Relaxed structures from a DFT study of SiMe3Cl adsorbed on bare bixbyite Y2O3(111)

They can include metastable forms and reference structures, such as a clean host or a free molecule. Learned potentials proposed many of the starting structures, and made any amorphous part.

A slab (C3ClH9O72SiY48), relaxed in r2SCAN+rVV10 with the first 40 atoms held:
134
Lattice="14.9658 0 0 -7.4829 12.9608 0 0 0 29" pbc="T T F"
O -0.028 6.558 5
O -1.793 9.699 5
O 1.81 9.658 5.001
O 3.585 6.307 5.317
O -3.818 6.697 5.316
O 0.222 12.912 5.317
O 9.199 3.11 5.449
O 7.665 6.412 5.45
O 10.955 0.029 5.457
O 5.573 3.434 5.451
O 2.027 3.454 5.459
O 9.457 9.473 5.458
Y 7.277 2.026 5.811
Y 9.565 5.29 5.811
Y 5.596 5.64 5.811
Y -0.003 8.639 5.75
Y -1.866 5.791 5.893
Y 3.393 8.45 5.894
Y -1.538 11.675 5.894
Y 11.103 2.109 6.04
Y 3.754 2.286 6.041
Y 1.62 5.535 6.039
Y 7.582 8.562 6.041
Y -3.504 8.785 6.039
Y 1.873 11.597 6.039
Y 0.318 2.337 6.259
Y -5.621 11.512 6.259
Y 5.294 12.068 6.259
O 1.976 0.774 6.368
O 13.301 1.325 6.368
O 7.161 10.857 6.368
O 5.379 0.816 6.641
O 11.563 4.25 6.64
O 5.496 7.889 6.642
O -0.355 4.382 6.806
O 3.86 10.463 6.805
O -3.515 11.072 6.805
O -1.696 7.598 7.076
O 1.743 7.694 7.076
O -0.058 10.624 7.076
O 7.556 2.28 7.973
O 5.696 5.278 7.971
O 9.214 5.406 7.976
O 10.995 1.899 8.21
O 3.622 2.475 8.213
O 7.82 8.573 8.212
O 0.278 2.101 8.435
O 2 5.12 8.353
O -4.035 8.657 8.37
O -5.803 11.664 8.449
O 2.034 12.146 8.35
O 5.51 12.161 8.44
Y 5.574 1.34 8.808
Y 13.132 1.412 8.809
Y 11.003 4.17 8.801
Y 5.831 7.445 8.828
Y 7.173 10.657 8.813
Y 2.125 0.899 8.873
Y 0.006 4.319 9.022
Y 7.484 4.321 9.009
Y -3.74 10.796 9.025
Y 3.734 10.798 9.007
Y 9.105 1.184 9.219
Y 3.955 4.486 9.199
Y 1.828 7.23 9.213
Y 9.388 7.303 9.223
Y -2.109 7.74 9.219
Y 0.305 10.934 9.196
O -0.296 6.476 9.64
O 1.976 9.471 9.559
O -1.682 9.939 9.608
O 12.933 3.5 9.677
O 5.451 9.469 9.675
O -3.459 12.958 9.707
O 7.138 0.069 9.82
O 11.337 6.156 9.822
O 3.955 6.716 9.845
O 5.777 3.232 10.039
O 9.287 3.364 10.054
O 7.413 6.355 10.051
O 7.561 10.963 10.948
O 13.259 0.963 10.961
O 1.655 1.123 11.031
O 0.306 4.137 11.237
O -3.968 10.527 11.244
O 3.629 11.133 11.216
O 3.417 4.316 11.315
O 9.475 0.746 11.387
O 9.584 7.825 11.392
O 1.636 7.396 11.512
O -1.941 7.845 11.714
Y 2.176 9.529 11.75
O 0.316 10.756 11.66
Y -1.854 10.074 11.787
Y -1.678 3.123 11.916
Y -0.244 6.242 11.871
Y 7.382 0.073 11.991
Y 11.217 6.37 11.992
Y 5.588 9.953 11.978
Y -3.976 12.831 12.004
Y 11.575 0.171 12.11
Y 3.732 6.471 12.09
Y 9.031 9.899 12.149
Y 1.954 2.979 12.243
Y 9.371 3 12.219
Y 5.423 3.355 12.204
Y 7.661 6.597 12.218
Y 7.497 12.877 12.171
O -2.054 5.148 12.534
O 7.315 2.23 12.579
O 9.387 5.205 12.576
O 5.732 5.526 12.561
O 3.989 8.58 12.556
O -1.979 12.128 12.579
O 3.843 1.948 12.732
O 11.393 2.312 12.72
O 7.261 8.681 12.713
O -5.71 11.904 13.034
O 5.687 11.924 12.979
O -0.035 2.031 13.307
Cl 1.751 5.373 13.891
Si -0.074 2.029 14.978
H 12.804 3.351 15.142
H 2.301 1.359 15.217
H -0.747 4.407 15.236
H 13.188 0.225 15.322
H 7.33 12.521 15.326
H 2.166 3.122 15.374
C -1.149 3.441 15.548
C 14.214 0.421 15.635
C 1.681 2.172 15.608
H -1.228 3.446 16.639
H 14.238 0.459 16.729
H 1.68 2.08 16.698
